Relaxed point defects in GaInSc4 (P-6m2)

Each is one defect in a periodic cell, named by the atoms that it adds and removes. Nearby atoms may have rearranged, and its site needn't be the most stable one. Unless it was free, the lattice is the bulk crystal's, which may come from another functional.

One Sc vacancy (Ga8In8Sc31, net moment 11.5 μB), relaxed in r2SCAN:
47
Lattice="4.9219 8.525 0 4.9219 -8.525 0 0 0 -12.4245" pbc="T T T"
Sc 4.922 5.683 -12.364
Sc 4.922 -8.377 -10.882
Sc 2.589 -4.337 -10.882
Sc 7.254 -4.337 -10.882
Sc 4.922 0 -10.907
In 4.922 -2.972 -9.318
Sc 2.479 -1.41 -9.318
Sc 7.364 -1.41 -9.318
In 2.348 1.486 -9.318
In 7.496 1.486 -9.318
Sc 4.922 2.82 -9.318
In 4.922 5.683 -9.318
Sc 4.922 -8.377 -7.755
Sc 2.589 -4.337 -7.755
Sc 7.254 -4.337 -7.755
Sc 4.922 0 -7.729
Sc 4.922 5.683 -6.273
Sc 4.922 -2.821 -6.181
Ga 2.453 -1.425 -6.206
Ga 7.391 -1.425 -6.206
Sc 2.479 1.411 -6.181
Sc 7.365 1.411 -6.181
Ga 4.922 2.851 -6.206
Ga 4.922 -5.683 -6.136
Sc 4.922 0 -4.697
Sc 2.465 4.265 -4.697
Sc 7.379 4.265 -4.697
Sc 4.922 8.521 -4.697
Sc 4.922 -5.683 -3.106
In 4.922 -2.841 -3.106
Sc 2.464 -1.419 -3.106
Sc 7.379 -1.419 -3.106
In 2.462 1.42 -3.106
In 7.382 1.42 -3.106
Sc 4.922 2.838 -3.106
In 4.922 5.683 -3.106
Sc 4.922 0 -1.515
Sc 2.465 4.265 -1.515
Sc 7.379 4.265 -1.515
Sc 4.922 8.521 -1.515
Ga 4.922 -5.683 -0.076
Sc 4.922 -2.821 -0.031
Ga 2.453 -1.425 -0.006
Ga 7.391 -1.425 -0.006
Sc 2.479 1.411 -0.031
Sc 7.365 1.411 -0.031
Ga 4.922 2.851 -0.006

One In vacancy (Ga8In7Sc32, net moment 13.7 μB), relaxed in r2SCAN:
47
Lattice="4.9219 8.525 0 4.9219 -8.525 0 0 0 -12.4245" pbc="T T T"
Ga 4.946 -5.697 -12.406
Ga 2.461 -1.393 -12.406
Ga 4.898 2.828 -12.406
Sc 2.461 1.421 -12.175
Sc 7.383 -4.063 -10.949
Sc 5.095 -0.1 -10.949
Sc 9.671 -0.1 -10.949
Sc 2.461 -4.262 -10.825
Sc 5.325 -5.916 -9.318
In 4.82 -2.9 -9.318
Sc 7.383 -1.421 -9.318
Sc 2.461 -0.956 -9.318
In 7.383 1.538 -9.318
Sc 4.519 2.609 -9.318
In 5.024 5.625 -9.318
Sc 2.461 -4.262 -7.812
Sc 7.383 -4.063 -7.687
Sc 5.095 -0.1 -7.687
Sc 9.671 -0.1 -7.687
Sc 2.461 1.421 -6.462
Ga 4.946 -5.697 -6.231
Sc 4.889 -2.86 -6.17
Ga 2.461 -1.393 -6.231
Ga 7.383 -1.421 -6.15
Sc 7.383 1.458 -6.17
Ga 4.898 2.828 -6.231
Sc 4.954 5.665 -6.17
Sc 2.461 -4.262 -4.661
Sc 0.028 0.016 -4.715
Sc 4.894 0.016 -4.715
Sc 2.461 4.23 -4.715
Sc 4.929 -5.687 -3.106
In 4.919 -2.843 -3.106
Sc 2.461 -1.412 -3.106
Sc 7.383 -1.421 -3.106
In 2.461 1.421 -3.106
In 7.383 1.424 -3.106
Sc 4.915 2.837 -3.106
In 4.925 5.682 -3.106
Sc 2.461 -4.262 -1.551
Sc 0.028 0.016 -1.497
Sc 4.894 0.016 -1.497
Sc 2.461 4.23 -1.497
Ga 7.383 -1.421 -0.062
Sc 4.889 -2.86 -0.042
Sc 7.383 1.458 -0.042
Sc 4.954 5.665 -0.042

One Ga vacancy (Ga7In8Sc32, net moment 13.5 μB), relaxed in r2SCAN:
47
Lattice="4.9219 8.525 0 4.9219 -8.525 0 0 0 -12.4245" pbc="T T T"
Sc 4.922 0 -10.961
Sc 2.669 4.383 -10.882
Sc 7.175 4.383 -10.882
Sc 4.922 8.285 -10.882
Sc 4.922 -5.683 -10.742
In 4.922 -3.02 -9.363
In 2.307 1.51 -9.363
In 7.537 1.51 -9.363
Sc 2.524 -1.385 -9.231
Sc 7.32 -1.385 -9.231
Sc 4.922 2.769 -9.231
In 4.922 5.683 -9.218
Sc 4.922 -8.396 -7.792
Sc 2.572 -4.327 -7.792
Sc 7.271 -4.327 -7.792
Sc 4.922 0 -7.683
Ga 4.922 -5.683 -6.212
Sc 4.922 -2.814 -6.212
Ga 2.462 -1.42 -6.212
Ga 7.382 -1.42 -6.212
Sc 2.485 1.407 -6.212
Sc 7.359 1.407 -6.212
Ga 4.922 2.841 -6.212
Sc 4.922 5.683 -6.212
Sc 4.922 0 -4.741
Sc 4.922 -8.396 -4.632
Sc 2.572 -4.327 -4.632
Sc 7.271 -4.327 -4.632
Sc 2.524 -1.385 -3.194
Sc 7.32 -1.385 -3.194
Sc 4.922 2.769 -3.194
In 4.922 5.683 -3.206
In 4.922 -3.02 -3.062
In 2.307 1.51 -3.062
In 7.537 1.51 -3.062
Sc 4.922 -5.683 -1.682
Sc 4.922 0 -1.464
Sc 2.669 4.383 -1.542
Sc 7.175 4.383 -1.542
Sc 4.922 8.285 -1.542
Sc 4.922 -2.886 0
Ga 2.467 -1.418 0
Ga 7.377 -1.418 0
Sc 2.422 1.443 0
Sc 7.422 1.443 0
Ga 4.922 2.835 0
Sc 4.922 5.683 0
